Relaxed crystal structures

Na2FeBr4 (Cmmm), relaxed in r2SCAN+U:
{"group": "Cmmm", "cell": {"a": 8.495, "b": 11.739, "c": 3.976}, "sites": [["Na", "4e", 0.25, 0.25, 0], ["Fe", "2c", 0.5, 0, 0.5], ["Br", "4g", 0.2864, 0, 0], ["Br", "4j", 0, 0.2718, 0.5]]}

Li2FeBr4 (Cmmm), relaxed in r2SCAN+U:
{"group": "Cmmm", "cell": {"a": 7.829, "b": 10.82, "c": 3.876}, "sites": [["Li", "4e", 0.25, 0.25, 0], ["Fe", "2c", 0.5, 0, 0.5], ["Br", "4g", 0.2647, 0, 0], ["Br", "4j", 0, 0.258, 0.5]]}

FeBrCl (I-4), relaxed in r2SCAN+U:
{"group": "I-4", "cell": {"a": 7.43, "c": 10.712}, "sites": [["Fe", "8g", 0.001, 0.2446, 0.1225], ["Br", "8g", 0.0083, 0.2544, 0.3717], ["Cl", "8g", 0.0078, 0.7696, 0.8854]]}

CsFeMoBr6 (C2), relaxed in r2SCAN+U:
{"group": "C2", "cell": {"a": 9.909, "b": 11.607, "c": 7.148, "beta": 133.87}, "sites": [["Cs", "2a", 0, 0, 0], ["Fe", "2b", 0, 0.7967, 0.5], ["Mo", "2b", 0, 0.257, 0.5], ["Br", "2b", 0, 0.0177, 0.5], ["Br", "2b", 0, 0.4757, 0.5], ["Br", "4c", 0.1813, 0.7337, 0.3829], ["Br", "4c", 0.1908, 0.2634, 0.0006]]}

KFeBr3 (Pnma), relaxed in r2SCAN+U:
{"group": "Pnma", "cell": {"a": 9.324, "b": 4.058, "c": 14.914}, "sites": [["K", "4c", 0.4429, 0.25, 0.8271], ["Fe", "4c", 0.1623, 0.25, 0.052], ["Br", "4c", 0.2734, 0.25, 0.2065], ["Br", "4c", 0.1747, 0.25, 0.4928], ["Br", "4c", 0.0223, 0.25, 0.8996]]}

K2FeVBr6 (P21/c), relaxed in r2SCAN+U:
{"group": "P2_1/n", "cell": {"a": 7.299, "b": 7.501, "c": 10.337, "beta": 89.71}, "sites": [["K", "4e", 0.9783, 0.0666, 0.2497], ["Fe", "2b", 0.5, 0, 0], ["V", "2c", 0.5, 0, 0.5], ["Br", "4e", 0.0795, 0.4939, 0.254], ["Br", "4e", 0.7026, 0.2972, 0.0381], ["Br", "4e", 0.701, 0.2954, 0.4616]]}

NiFeBr2Cl2 (Imma), relaxed in r2SCAN+U:
{"group": "Imma", "cell": {"a": 7.251, "b": 7.729, "c": 10.049}, "sites": [["Fe", "4b", 0, 0, 0.5], ["Ni", "4c", 0.25, 0.25, 0.25], ["Cl", "8h", 0, 0.0357, 0.2559], ["Br", "8i", 0.2497, 0.25, 0.5032]]}

Cs3FeBr5 (I4/mcm), relaxed in r2SCAN+U:
{"group": "I4/mcm", "cell": {"a": 9.634, "c": 15.579}, "sites": [["Cs", "4a", 0, 0, 0.25], ["Cs", "8h", 0.6606, 0.1606, 0], ["Fe", "4b", 0, 0.5, 0.25], ["Br", "4c", 0, 0, 0], ["Br", "16l", 0.1433, 0.6433, 0.1541]]}
